Relaxed point defects in NaMgAlB26C6N20 (P3)

Each is one defect in a periodic cell, named by the atoms that it adds and removes. Nearby atoms may have rearranged, and its site needn't be the most stable one. Unless it was free, the lattice is the bulk crystal's, which may come from another functional.

One N vacancy (Al3B78C18Mg3N59Na3), relaxed in r2SCAN:
164
Lattice="0 -8.5762 0 -7.4272 -4.2881 0 0 0 -25.0267" pbc="T T T"
C -6.535 -11.457 -23.421
C -4.08 -10.058 -23.409
B -5.717 -10.036 -23.371
C -6.572 -8.594 -23.431
B -3.261 -8.597 -23.363
C -1.62 -8.596 -23.416
B -5.736 -7.186 -23.374
C -4.061 -7.168 -23.415
B -0.783 -7.188 -23.379
C -6.556 -5.768 -23.413
C -1.605 -5.772 -23.439
B -3.242 -5.747 -23.368
B -5.734 -4.309 -23.361
C -4.094 -4.308 -23.41
B -0.782 -4.309 -23.385
B -3.257 -2.904 -23.355
C -1.582 -2.883 -23.418
B -0.766 -1.463 -23.367
Na -4.96 -8.566 -21.325
Na -0.013 -8.578 -21.325
Na -2.282 -4.406 -21.283
B -0.115 -5.646 -19.288
N -6.258 -9.256 -19.044
N -0.063 -7.099 -19.049
B -6.249 -12.118 -18.899
N -5.009 -11.4 -18.911
B -5.006 -9.967 -18.898
N -3.7 -4.96 -18.883
B -3.771 -3.538 -18.878
N -2.503 -2.89 -18.894
N -3.735 -9.25 -18.846
N -1.268 -9.284 -18.783
B -6.232 -7.848 -18.777
B -1.269 -7.827 -18.781
N -4.97 -7.121 -18.776
B -4.95 -5.686 -18.823
N -6.234 -5.001 -18.843
B -2.499 -1.445 -18.831
B -3.692 -7.787 -18.714
B -0.053 -1.482 -18.715
N -2.442 -7.034 -18.618
B -2.34 -5.518 -18.624
B -1.338 -3.792 -18.636
N -0.079 -2.941 -18.619
N -6.22 -12.13 -15.416
B -4.981 -11.416 -15.405
N -4.982 -9.986 -15.417
N -2.506 -9.986 -15.39
B -6.221 -9.272 -15.387
B -3.744 -9.272 -15.39
B -1.268 -9.271 -15.376
N -6.219 -7.843 -15.379
N -3.744 -7.842 -15.385
N -1.268 -7.842 -15.38
B -4.982 -7.128 -15.375
B -2.506 -7.126 -15.36
B -0.031 -7.126 -15.387
N -4.982 -5.698 -15.39
N -0.031 -5.698 -15.385
B -6.219 -4.984 -15.39
B -3.742 -4.984 -15.366
B -1.269 -4.983 -15.353
N -3.743 -3.554 -15.395
B -2.505 -2.84 -15.366
B -0.031 -2.84 -15.36
N -0.03 -1.41 -15.385
N -2.507 -5.699 -15.337
N -1.268 -3.553 -15.337
B -6.21 -12.137 -11.981
N -4.972 -11.423 -11.989
B -4.972 -9.993 -11.981
B -2.497 -9.993 -11.979
N -6.21 -9.279 -11.987
N -3.735 -9.279 -11.988
N -1.259 -9.279 -11.986
B -6.21 -7.849 -11.978
B -3.734 -7.849 -11.979
B -1.259 -7.849 -11.978
N -4.972 -7.135 -11.986
N -2.497 -7.135 -11.984
N -0.021 -7.135 -11.987
B -4.972 -5.705 -11.979
B -2.497 -5.705 -11.976
B -0.021 -5.705 -11.978
N -6.21 -4.991 -11.988
N -3.735 -4.991 -11.984
N -1.259 -4.991 -11.981
B -3.735 -3.561 -11.978
B -1.259 -3.561 -11.976
N -2.497 -2.847 -11.984
N -0.021 -2.846 -11.984
B -0.021 -1.417 -11.979
N -6.199 -12.145 -8.589
B -4.961 -11.43 -8.582
N -4.961 -10.001 -8.589
N -2.485 -10.001 -8.589
B -6.199 -9.286 -8.582
B -3.723 -9.286 -8.582
B -1.248 -9.286 -8.582
N -6.199 -7.857 -8.589
N -3.723 -7.857 -8.589
N -1.248 -7.857 -8.589
B -4.961 -7.142 -8.582
B -2.485 -7.142 -8.582
B -0.01 -7.142 -8.582
N -4.961 -5.713 -8.589
N -2.485 -5.713 -8.589
N -0.01 -5.713 -8.589
B -6.199 -4.998 -8.582
B -3.723 -4.998 -8.582
B -1.248 -4.998 -8.582
N -3.723 -3.569 -8.589
N -1.248 -3.569 -8.589
B -2.485 -2.854 -8.582
B -0.01 -2.854 -8.582
N -0.01 -1.425 -8.589
N -7.424 -11.437 -5.192
B -7.425 -10.007 -5.183
B -4.95 -10.008 -5.182
N -6.188 -9.292 -5.189
N -3.712 -9.293 -5.189
B -6.188 -7.862 -5.183
B -3.711 -7.864 -5.183
B -1.236 -7.862 -5.183
N -7.425 -7.149 -5.192
N -4.949 -7.149 -5.191
N -2.474 -7.149 -5.192
B -7.426 -5.72 -5.182
B -4.95 -5.719 -5.183
B -2.475 -5.72 -5.183
N -6.188 -5.005 -5.19
N -3.712 -5.004 -5.189
N -1.237 -5.005 -5.191
B -6.187 -3.576 -5.184
B -3.712 -3.574 -5.183
B -1.235 -3.576 -5.183
N -4.95 -2.86 -5.192
N -2.473 -2.86 -5.19
B -2.474 -1.431 -5.182
N -1.237 -0.715 -5.189
B -6.561 -11.489 -1.783
B -4.094 -10.016 -1.778
B -6.528 -8.602 -1.784
B -1.577 -8.602 -1.778
B -4.086 -7.2 -1.78
B -6.57 -5.727 -1.78
B -1.618 -5.728 -1.784
B -4.052 -4.314 -1.78
B -1.611 -2.912 -1.781
C -5.725 -10.066 -1.671
C -3.228 -8.589 -1.665
C -5.755 -7.164 -1.67
C -0.803 -7.164 -1.672
C -3.25 -5.777 -1.67
C -5.703 -4.301 -1.668
C -0.752 -4.301 -1.674
C -3.28 -2.876 -1.667
C -0.774 -1.489 -1.667
Mg -7.376 -10.037 -0.071
Al -7.379 -7.178 -0.12
Al -2.427 -7.172 -0.115
Mg -4.903 -5.746 -0.063
Al -4.903 -2.891 -0.11
Mg -2.429 -1.461 -0.059
